Relaxed structures from a DFT study of the aqueous equilibrium [In(HO2)(H2O)5]²⁺ ⇌ [In(HO2)(OH)(H2O)4]⁺ + H⁺; ligand, in any protonation state: peroxide

They can include metastable forms and fragments. Learned potentials proposed many of the starting structures.

A dissolved species (11 H, 1 In and 7 O atoms, charge +2, singlet), relaxed in B3LYP-D4 in a continuum of water:
19
pbc="F F F"
In 0.23 0.065 -0.075
O -0.749 -1.664 -2.232
O 0.534 -1.264 -1.673
O 2.408 0.212 0.333
O 0.486 1.919 -1.303
O -1.944 0.105 -0.582
O -0.077 1.428 1.637
O 0.012 -1.518 1.499
H -0.839 -2.584 -1.925
H 2.659 0.028 1.256
H 2.961 -0.371 -0.216
H 1.025 2.62 -0.897
H -0.351 2.342 -1.566
H -2.547 -0.167 0.131
H -1.985 -0.6 -1.271
H -0.64 1.078 2.352
H -0.449 2.296 1.4
H 0.1 -2.422 1.15
H -0.834 -1.503 1.981

A dissolved species (13 H, 1 In and 8 O atoms, charge +2, singlet), relaxed in B3LYP-D4 in a continuum of water:
22
pbc="F F F"
In -0.065 -0.035 -0.209
O -2.418 0.976 1.291
O -1.952 0.905 -0.081
O -0.719 -1.028 1.777
O 1.902 -1.051 0.111
O 1.381 1.268 -1.405
O -0.615 -2.178 -0.78
O -0.78 0.073 -2.437
O 0.751 1.462 1.382
H -2.105 1.849 1.589
H -0.063 -0.974 2.491
H -1.443 -0.405 2.023
H 1.837 -1.882 0.612
H 2.556 -0.506 0.582
H 2.121 1.636 -0.892
H 0.96 2.026 -1.845
H -0.261 -2.485 -1.632
H -0.356 -2.848 -0.125
H -0.138 -0.265 -3.083
H -1.599 -0.423 -2.601
H 0.197 1.511 2.179
H 0.809 2.375 1.052

A dissolved species (11 H, 1 In and 7 O atoms, charge +2, singlet), relaxed in B3LYP-D4 in a continuum of water:
19
pbc="F F F"
In 0.094 0.089 -0.243
O -0.766 -2.388 -1.568
O -0.434 -1.023 -1.946
O 0.653 1.225 1.575
O 0.195 -1.838 0.879
O 2.295 -0.032 -0.622
O -2.015 0.54 0.367
O 0.159 2.005 -1.36
H -1.739 -2.392 -1.606
H 1.543 1.025 1.916
H 0.044 1.109 2.327
H -0.213 -2.448 0.218
H -0.356 -1.885 1.679
H 2.799 0.784 -0.454
H 2.751 -0.735 -0.127
H -2.491 -0.22 0.746
H -2.108 1.261 1.015
H 0.155 2.799 -0.796
H -0.566 2.126 -1.999

A dissolved species (13 H, 1 In and 8 O atoms, charge +2, singlet), relaxed in B3LYP-D4 in a continuum of water:
22
pbc="F F F"
In -0.152 -0.051 -0.155
O -2.615 1.153 0.998
O -1.992 0.959 -0.298
O -0.999 -0.77 1.89
O 1.87 -0.921 -0.314
O 0.746 1.745 -1.399
O -0.835 -2.246 -0.351
O -0.442 -0.465 -2.408
O 0.885 1.328 1.39
H -2.336 2.052 1.246
H -0.443 -0.688 2.682
H -1.725 -0.11 1.988
H 1.885 -1.894 -0.348
H 2.473 -0.665 0.407
H 0.41 2.612 -1.118
H 1.715 1.82 -1.374
H -0.333 -2.825 -0.948
H -0.849 -2.692 0.512
H -0.015 0.246 -2.915
H -0.082 -1.296 -2.761
H 1.166 0.916 2.225
H 1.669 1.791 1.052

A dissolved species (11 H, 1 In and 7 O atoms, charge +2, singlet), relaxed in B3LYP-D4 in a continuum of water:
19
pbc="F F F"
In 0.092 0.127 -0.215
O -0.644 -2.426 -1.46
O -0.436 -1.047 -1.877
O 0.711 1.282 1.566
O 0.281 -1.756 0.973
O 2.27 0.129 -0.704
O -2.006 0.558 0.442
O -0.033 2.015 -1.377
H -1.614 -2.512 -1.481
H 1.012 0.736 2.314
H 0.023 1.871 1.923
H -0.086 -2.401 0.323
H -0.286 -1.806 1.762
H 2.868 0.289 0.048
H 2.583 -0.691 -1.126
H -2.68 0.016 -0.005
H -2.171 0.458 1.396
H 0.805 2.505 -1.457
H -0.689 2.654 -1.046

A dissolved species (11 H, 1 In and 7 O atoms, charge +2, singlet), relaxed in B3LYP-D4 in a continuum of water:
19
pbc="F F F"
In 0.103 0.088 -0.245
O -0.785 -2.388 -1.548
O -0.419 -1.036 -1.941
O 0.654 1.239 1.565
O 0.204 -1.83 0.895
O 2.304 -0.023 -0.626
O -2.012 0.517 0.364
O 0.166 2.017 -1.343
H -1.758 -2.369 -1.588
H 1.54 1.039 1.915
H 0.038 1.137 2.312
H -0.216 -2.447 0.251
H -0.331 -1.865 1.706
H 2.806 0.785 -0.42
H 2.758 -0.747 -0.159
H -2.474 -0.242 0.763
H -2.117 1.252 0.994
H -0.02 2.798 -0.793
H -0.442 2.074 -2.102

A dissolved species with 12 outer waters (35 H, 1 In and 19 O atoms, charge +2, singlet), relaxed in B3LYP-D4 in a continuum of water:
55
pbc="F F F"
In 0.357 -0.652 -0.145
O -0.494 -3.222 -1.388
O 0.355 -2.089 -1.712
O 0.335 0.468 1.76
O 0.26 -2.493 1.178
O 2.571 -0.655 -0.039
O -1.869 -0.507 -0.086
O 0.608 1.056 -1.474
H -1.387 -2.905 -1.671
H -0.133 -0.055 2.459
H -0.091 1.367 1.701
H -0.256 -3.135 0.65
H -0.219 -2.301 2.028
H 2.888 0.114 0.509
H 2.883 -1.483 0.419
H -2.298 -1.016 -0.833
H -2.206 0.434 -0.144
H 1.012 1.857 -1.042
H -0.213 1.369 -1.97
O 5.449 1.994 2.732
H 5.365 2.552 3.521
H 5.901 1.194 3.046
O -0.614 2.936 1.326
H -0.71 3.57 2.053
H 0.179 3.22 0.808
O -2.667 2.028 -0.203
H -3.543 2.269 0.133
H -2.005 2.48 0.378
O -2.837 -1.962 -2.075
H -2.763 -1.419 -2.904
H -3.733 -2.33 -2.052
O -3.321 -1.312 2.184
H -3.911 -0.58 2.421
H -2.879 -1.025 1.353
O 3.087 1.491 1.477
H 2.396 1.286 2.13
H 3.924 1.658 1.977
O -2.247 -0.36 -4.149
H -2.712 -0.347 -4.999
H -1.344 -0.748 -4.325
O -0.892 -1.379 3.316
H -1.86 -1.358 3.094
H -0.814 -1.596 4.257
O -1.534 1.903 -2.732
H -2.118 1.994 -1.948
H -1.886 1.143 -3.252
O 3.022 -3.01 1.171
H 2.06 -3.032 1.358
H 3.452 -2.992 2.041
O 1.663 3.13 -0.134
H 2.129 3.863 -0.563
H 2.321 2.666 0.444
O 0.173 -1.487 -4.289
H 0.897 -0.871 -4.476
H 0.266 -1.717 -3.319

A dissolved species with 12 outer waters (37 H, 1 In and 20 O atoms, charge +2, singlet), relaxed in B3LYP-D4 in a continuum of water:
58
pbc="F F F"
In -0.773 0.453 -0.051
O -3.046 2.184 0.886
O -2.387 1.831 -0.358
O -2.258 -0.401 1.556
O 0.739 -0.707 1.036
O 1.049 1.649 -0.727
O -1.409 -1.54 -0.842
O -0.96 0.613 -2.389
O -0.463 1.883 1.838
H -2.298 2.498 1.437
H -1.829 -0.363 2.448
H -2.93 0.31 1.582
H 0.922 -1.647 0.767
H 1.622 -0.299 1.228
H 1.468 2.175 0.001
H 0.838 2.282 -1.466
H -0.927 -1.816 -1.668
H -1.426 -2.311 -0.227
H -0.558 1.424 -2.77
H -0.544 -0.164 -2.836
H -0.526 1.343 2.663
H 0.427 2.303 1.85
O -1.415 -3.78 0.743
H -1.901 -4.537 0.382
H -1.734 -3.679 1.655
O 1.253 -3.268 0.409
H 0.348 -3.637 0.536
H 1.816 -3.709 1.063
O -0.027 -1.812 -3.105
H -0.285 -2.398 -3.854
H 0.885 -2.072 -2.813
O -2.286 0.757 6.111
H -2.235 1.703 6.322
H -3.236 0.578 6.024
O 2.369 -2.444 -2.026
H 2.02 -2.804 -1.183
H 2.737 -1.562 -1.787
O -1.859 4.19 -1.456
H -2.088 3.305 -1.046
H -2.639 4.443 -1.972
O 3.273 0.084 -1.294
H 3.897 0.54 -1.879
H 2.475 0.661 -1.248
O 2.11 2.728 1.508
H 2.638 3.535 1.595
H 2.714 1.96 1.644
O 0.176 3.091 -2.779
H 0.664 3.631 -3.417
H -0.56 3.65 -2.405
O 3.245 0.276 1.429
H 3.868 -0.237 1.966
H 3.516 0.158 0.487
O -0.899 0.104 3.86
H -0.174 -0.477 4.134
H -1.396 0.339 4.684
O -0.862 -3.406 -5.196
H -0.77 -4.357 -5.028
H -0.37 -3.257 -6.019

A dissolved species (10 H, 1 In and 7 O atoms, charge +1, singlet), relaxed in B3LYP-D4 in a continuum of water:
18
pbc="F F F"
In 0.275 -0.067 0.293
O -1.27 0.262 -2.215
O 0.12 0.135 -1.805
O 0.817 -2.276 -0.066
O 2.463 0.5 -0.001
O -1.948 -0.603 0.237
O 0.582 -0.215 2.31
O -0.205 2.181 0.448
H -0.18 -0.649 2.723
H 0.435 -2.646 -0.879
H -0.636 2.44 1.281
H -2.153 -0.309 -0.681
H 3.088 -0.131 0.396
H -1.378 1.223 -2.328
H 2.735 0.587 -0.93
H 0.545 -2.875 0.65
H -0.786 2.508 -0.26
H -2.504 -0.066 0.827

A dissolved species (8 H, 1 In and 6 O atoms, charge +1, singlet), relaxed in B3LYP-D4 in a continuum of water:
15
pbc="F F F"
In -0.299 0.484 -0.187
O -0.578 -1.984 -1.776
O -0.005 -0.656 -1.913
O -1.691 -1.156 0.525
O 1.369 1.796 -0.981
O -1.342 2.118 0.408
O 1.146 -0.234 1.346
H 0.207 -2.538 -1.618
H -1.457 -1.551 1.383
H -1.513 -1.844 -0.158
H 2.198 1.33 -1.184
H 1.614 2.537 -0.401
H -2.197 1.838 0.77
H 1.807 0.426 1.619
H 0.741 -0.566 2.167

A dissolved species (10 H, 1 In and 7 O atoms, charge +1, singlet), relaxed in B3LYP-D4 in a continuum of water:
18
pbc="F F F"
In 0.298 -0.095 0.278
O -1.369 0.284 -2.146
O 0.041 0.181 -1.803
O 0.688 -2.318 -0.156
O 2.505 0.275 -0.161
O -1.963 -0.412 0.377
O 0.753 -0.355 2.257
O -0.096 2.16 0.556
H -0.053 -0.278 2.79
H 0.218 -2.654 -0.938
H -0.556 2.386 1.382
H -2.223 -1.328 0.572
H 2.683 0.63 -1.049
H -1.495 1.243 -2.263
H 2.927 0.897 0.457
H 0.447 -2.915 0.573
H -0.626 2.558 -0.155
H -2.18 -0.258 -0.573

A dissolved species (10 H, 1 In and 7 O atoms, charge +1, singlet), relaxed in B3LYP-D4 in a continuum of water:
18
pbc="F F F"
In -0.162 -0.294 0.422
O -2.279 1.379 -0.859
O -2.172 0.379 0.196
O 2.004 -0.899 0.116
O -0.547 -2.17 -0.837
O 0.549 1.723 1.239
O -0.123 -1.268 2.235
O 0.225 0.785 -1.537
H -2.31 2.216 -0.363
H 2.565 -0.207 -0.275
H 2.451 -1.164 0.939
H -1.28 -2.069 -1.468
H 0.217 -2.46 -1.365
H 1.215 2.172 0.691
H 0.941 1.66 2.127
H -0.976 -1.159 2.681
H 0.347 0.179 -2.287
H -0.665 1.198 -1.658

A dissolved species (10 H, 1 In and 7 O atoms, charge +1, singlet), relaxed in B3LYP-D4 in a continuum of water:
18
pbc="F F F"
In 0.214 -0.168 -0.142
O -1.41 -0.637 2.595
O -1.053 -1.493 1.487
O 1.461 1.231 -1.423
O -1.707 0.243 -1.334
O 0.634 -1.87 -1.182
O -0.294 1.271 1.254
O 2.004 -0.623 1.193
H -1.918 -1.738 1.107
H 1.447 1.029 -2.375
H 1.217 2.17 -1.349
H -2.099 1.116 -1.16
H -1.608 0.188 -2.3
H -0.027 -2 -1.879
H -1.07 0.249 2.235
H -0.913 1.91 0.87
H 2.761 -1.026 0.736
H 2.361 0.148 1.667

A dissolved species (10 H, 1 In and 7 O atoms, charge +1, singlet), relaxed in B3LYP-D4 in a continuum of water:
18
pbc="F F F"
In 0.036 0.161 -0.04
O 0.422 3.083 0.032
O 0.938 1.949 -0.746
O 1.731 -0.35 1.39
O -1.508 0.063 -1.701
O 1.308 -0.95 -1.526
O -1.058 1.226 1.384
O -0.778 -1.867 0.502
H 1.43 -0.588 2.284
H 2.356 0.385 1.511
H -2.321 -0.416 -1.462
H -1.798 0.942 -2.001
H 0.81 -1.482 -2.171
H 1.954 -1.554 -1.121
H -1.999 1.232 1.154
H -0.228 2.654 0.647
H -1.169 -1.899 1.392
H -0.126 -2.589 0.472

A dissolved species (12 H, 1 In and 8 O atoms, charge +1, singlet), relaxed in B3LYP-D4 in a continuum of water:
21
pbc="F F F"
In -0.177 -0.117 0.187
O 0.633 -1.277 -1.37
O 2.065 -1.084 -1.508
O 2.055 -0.142 1.011
O -1.697 0.732 -1.512
O 0.854 1.829 -0.774
O 0.065 -1.887 1.75
O -1.036 0.998 1.675
O -2.02 -1.573 -0.07
H 1.467 2.296 -0.182
H -0.676 -1.998 2.368
H -1.1 1.92 1.384
H -2.481 -1.796 0.756
H 2.437 0.72 1.241
H -1.259 0.928 -2.356
H 2.131 -0.365 -2.161
H -2.128 1.562 -1.249
H -2.678 -1.119 -0.623
H 0.205 2.497 -1.046
H 0.841 -1.701 2.304
H 2.497 -0.423 0.177

A dissolved species with 12 outer waters (34 H, 1 In and 19 O atoms, charge +1, singlet), relaxed in B3LYP-D4 in a continuum of water:
54
pbc="F F F"
In 0.353 -0.381 0.296
O -0.656 0.291 -2.437
O 0.596 -0.022 -1.785
O 0.811 -2.563 -0.001
O 2.539 0.004 0.481
O -1.827 -0.808 -0.145
O 0.198 -0.635 2.381
O -0.429 1.727 0.666
H -0.587 -0.133 2.671
H 0.266 -2.946 -0.75
H -1.212 1.636 1.271
H -2.167 -1.67 0.216
H 2.958 0.614 -0.186
H -0.697 1.278 -2.347
H 2.703 0.381 1.386
H 0.53 -3.042 0.814
H -0.691 2.199 -0.166
H -1.933 -0.803 -1.112
O 1.942 3.743 -1.031
H 1.86 3.726 -0.054
H 2.581 3.019 -1.226
O -0.662 -1.865 -4.114
H -1.453 -1.925 -4.672
H -0.731 -0.994 -3.661
O -0.522 2.906 -1.746
H -1.07 3.648 -2.043
H 0.392 3.271 -1.578
O -4.09 -0.853 2.42
H -3.657 -1.639 2.015
H -4.817 -0.632 1.818
O -0.275 -3.213 2.437
H -0.09 -2.233 2.588
H -0.007 -3.687 3.237
O 3.626 1.578 -1.42
H 3.39 1.095 -2.257
H 4.591 1.672 -1.42
O 2.616 0.159 -3.471
H 2.337 0.705 -4.22
H 1.802 0.061 -2.898
O -2.182 1.091 2.581
H -2.916 0.429 2.5
H -2.451 1.705 3.28
O -2.673 -2.935 1.23
H -3.053 -3.754 0.878
H -1.852 -3.189 1.725
O 1.53 3.3 1.766
H 0.749 2.784 1.455
H 1.167 4.036 2.281
O -0.654 -3.582 -1.981
H -0.695 -2.979 -2.767
H -1.568 -3.643 -1.663
O 2.393 0.896 3.027
H 1.558 0.365 2.963
H 2.127 1.805 2.77

A dissolved species with 12 outer waters (34 H, 1 In and 19 O atoms, charge +1, singlet), relaxed in B3LYP-D4 in a continuum of water:
54
pbc="F F F"
In 0.598 0.047 -0.637
O -0.694 -1.387 1.927
O -0.562 -1.826 0.559
O 1.551 1.822 -1.535
O -1.228 0.361 -1.948
O 1.257 -1.336 -2.028
O -0.34 0.956 1.016
O 2.45 -0.221 0.57
H -1.513 -1.785 0.238
H 1.577 1.786 -2.533
H 1.073 2.671 -1.291
H -1.569 1.291 -1.939
H -0.991 0.126 -2.876
H 1.362 -2.232 -1.645
H -0.565 -0.377 1.797
H -1.275 1.169 0.811
H 2.628 -1.14 0.904
H 2.619 0.42 1.315
O 0.023 -0.585 -4.176
H -0.221 -1.252 -4.834
H 0.527 -1.055 -3.436
O 0.223 3.992 -0.768
H 0.356 3.867 0.199
H -0.694 3.684 -0.948
O 2.853 -2.755 1.378
H 3.751 -3.007 1.637
H 2.282 -2.885 2.181
O -3.136 1.258 0.542
H -3.73 1.442 1.284
H -3.259 0.305 0.321
O 1.657 -3.896 -0.84
H 2.308 -4.422 -1.327
H 2.137 -3.572 -0.042
O -2.221 2.835 -1.448
H -2.71 2.401 -0.707
H -2.891 3.264 -2.002
O 1.057 -2.951 3.374
H 0.415 -2.348 2.931
H 1.309 -2.497 4.192
O 0.772 3.17 1.842
H 0.296 2.319 1.581
H 0.276 3.535 2.59
O -3.27 -2.301 2.645
H -3.724 -1.722 3.276
H -2.353 -1.954 2.593
O 1.619 1.624 -4.211
H 1.022 0.851 -4.362
H 1.187 2.372 -4.65
O -3.162 -1.476 0.058
H -3.466 -1.852 0.92
H -3.659 -1.932 -0.638
O 2.959 1.627 2.449
H 2.211 2.264 2.332
H 2.877 1.304 3.36

A dissolved species with 12 outer waters (36 H, 1 In and 20 O atoms, charge +1, singlet), relaxed in B3LYP-D4 in a continuum of water:
57
pbc="F F F"
In 0.065 -0.122 0.112
O -1.996 0.18 -2.138
O -0.582 -0.066 -1.946
O 0.137 -2.37 0.664
O 1.941 -0.869 -1.013
O -2.186 -0.871 0.285
O 0.989 0.062 1.989
O -1.224 1.749 0.74
H 0.332 0.32 2.671
H 0.084 -3.035 -0.067
H -1.976 1.48 1.317
H -2.331 -1.853 0.199
H 2.429 -0.055 -1.22
H -2.065 1.176 -2.057
H 2.587 -1.48 -0.56
H 0.925 -2.571 1.212
H -0.711 2.396 1.292
H -2.488 -0.498 -0.579
O 1.392 1.739 -0.58
H 1.043 2.457 -1.158
H 1.858 2.15 0.179
O -2.118 2.813 -1.642
H -1.871 2.574 -0.72
H -1.288 3.191 -2.009
O -0.378 -4.052 -1.378
H -0.283 -3.488 -2.195
H 0.061 -4.895 -1.564
O 0.06 3.386 2.479
H 1.02 3.184 2.357
H -0.028 4.35 2.455
O 0.66 1.222 -3.958
H 0.077 1.138 -4.727
H 0.202 0.721 -3.23
O 2.249 -2.175 2.472
H 2.199 -2.48 3.389
H 1.794 -1.277 2.424
O 3.701 -2.474 0.216
H 3.633 -3.387 -0.102
H 3.29 -2.481 1.114
O 0.427 3.462 -2.49
H 0.566 2.765 -3.184
H 0.88 4.261 -2.798
O -0.253 -2.301 -3.396
H -0.347 -1.467 -2.858
H 0.625 -2.239 -3.802
O -0.828 1.111 3.972
H -0.594 1.994 3.624
H -1.683 0.906 3.54
O -3.107 0.562 2.391
H -4.048 0.79 2.407
H -2.994 -0.123 1.691
O -2.771 -3.476 -0.135
H -2.852 -4.003 0.675
H -1.971 -3.828 -0.589
O 2.437 2.251 1.904
H 3.316 2.196 2.305
H 1.994 1.353 2.018
